Relaxed structures: CsBe2Cl5

In CsBe2Cl5, a fraction x of the Be atoms was replaced by Mg. Every composition used one cell of 8 atoms with 2 of these sites, and the atoms and the lattice relaxed.

CsBe2Cl5 (C2), relaxed in optPBE-vdW (VASP):
{"group": "C2", "cell": {"a": 10.574, "b": 5.28, "c": 7.369, "beta": 99.75}, "sites": [["Be", "4c", 0.1656, 0.6558, 0.5853], ["Cl", "2b", 0, 0.8717, 0.5], ["Cl", "4c", 0.1646, 0.4807, 0.8196], ["Cl", "4c", 0.1853, 0.4221, 0.3677], ["Cs", "2a", 0, 0.9821, 0]]}

CsBe2Cl5 (C2), relaxed in r2SCAN (our DFT code):
{"group": "C2", "cell": {"a": 10.481, "b": 5.344, "c": 7.421, "beta": 98.63}, "sites": [["Be", "4c", 0.1658, 0.6537, 0.5847], ["Cl", "2b", 0, 0.861, 0.5], ["Cl", "4c", 0.1642, 0.4879, 0.8188], ["Cl", "4c", 0.187, 0.4175, 0.3742], ["Cs", "2a", 0, 0.9918, 0]]}

CsBe2Cl5 (C2), relaxed in r2SCAN0 (our DFT code):
{"group": "C2", "cell": {"a": 10.447, "b": 5.332, "c": 7.413, "beta": 98.55}, "sites": [["Be", "4c", 0.1658, 0.6535, 0.5846], ["Cl", "2b", 0, 0.8602, 0.5], ["Cl", "4c", 0.1641, 0.4886, 0.8184], ["Cl", "4c", 0.1871, 0.4171, 0.3749], ["Cs", "2a", 0, 0.9925, 0]]}

CsBe2Cl5 (C2), relaxed in HSE06 (our DFT code):
{"group": "C2", "cell": {"a": 10.45, "b": 5.471, "c": 7.61, "beta": 96.85}, "sites": [["Be", "4c", 0.1655, 0.6496, 0.5837], ["Cl", "2b", 0, 0.8455, 0.5], ["Cl", "4c", 0.1629, 0.5003, 0.8162], ["Cl", "4c", 0.1898, 0.4105, 0.3848], ["Cs", "2a", 0, 0.0047, 0]]}

CsMgBeCl5 (P1), relaxed in optPBE-vdW (VASP) (doubtful: it relaxed to a cell whose proportions differ from the given one's by over 8%):
8
Lattice="5.565 -2.7399 -0.1418 5.5145 2.6508 -0.1466 -1.2927 0.0001 7.5464" pbc="T T T"
Cs 5.488 2.49 -0.119
Cl 3.531 -0.213 1.344
Cl 7.117 -0.659 2.41
Be 3.175 0.844 2.956
Cl 4.743 2.113 3.504
Mg 6.592 0.771 4.218
Cl 2.812 -0.26 4.679
Cl 6.287 -0.207 6.263

CsMgBeCl5 (P1), relaxed in r2SCAN (our DFT code):
8
Lattice="5.4641 -2.8012 -0.065 5.4238 2.7283 -0.0479 -1.1472 0.0298 7.6347" pbc="T T T"
Cs 5.415 2.666 0.02
Cl 3.502 -0.153 1.413
Cl 7.025 -0.702 2.629
Be 3.167 0.856 3.05
Cl 4.727 2.102 3.608
Mg 6.558 0.792 4.382
Cl 2.83 -0.295 4.72
Cl 6.275 -0.085 6.465

CsMgBeCl5 (P1), relaxed in r2SCAN0 (our DFT code):
8
Lattice="5.4381 -2.8018 -0.0549 5.3993 2.7311 -0.034 -1.1249 0.0348 7.6383" pbc="T T T"
Cs 5.393 2.686 0.044
Cl 3.49 -0.142 1.42
Cl 6.997 -0.706 2.659
Be 3.159 0.855 3.059
Cl 4.715 2.094 3.616
Mg 6.537 0.793 4.401
Cl 2.827 -0.301 4.716
Cl 6.257 -0.066 6.484

CsMgBeCl5 (P1), relaxed in HSE06 (our DFT code):
8
Lattice="5.3948 -2.9055 0.0384 5.3695 2.8566 0.085 -0.9647 0.0686 7.9344" pbc="T T T"
Cs 5.404 -2.805 0.196
Cl 3.502 -0.016 1.527
Cl 6.984 -0.789 3.05
Be 3.206 0.867 3.244
Cl 4.767 2.084 3.828
Mg 6.58 0.821 4.72
Cl 2.925 -0.396 4.825
Cl 6.314 0.11 6.871

CsMg2Cl5 (C2), relaxed in r2SCAN0 (our DFT code):
{"group": "C2", "cell": {"a": 10.937, "b": 5.964, "c": 7.937, "beta": 96.74}, "sites": [["Cl", "2b", 0, 0.8773, 0.5], ["Cl", "4c", 0.1619, 0.5092, 0.8707], ["Cl", "4c", 0.1624, 0.3817, 0.3814], ["Cs", "2a", 0, 0.0302, 0], ["Mg", "4c", 0.1655, 0.6408, 0.6039]]}

CsMg2Cl5 (C2), relaxed in HSE06 (our DFT code):
{"group": "C2", "cell": {"a": 11.067, "b": 6.09, "c": 8.254, "beta": 95.97}, "sites": [["Cl", "2b", 0, 0.8627, 0.5], ["Cl", "4c", 0.1615, 0.5217, 0.8637], ["Cl", "4c", 0.1643, 0.3708, 0.3942], ["Cs", "2a", 0, 0.0506, 0], ["Mg", "4c", 0.1648, 0.6363, 0.602]]}
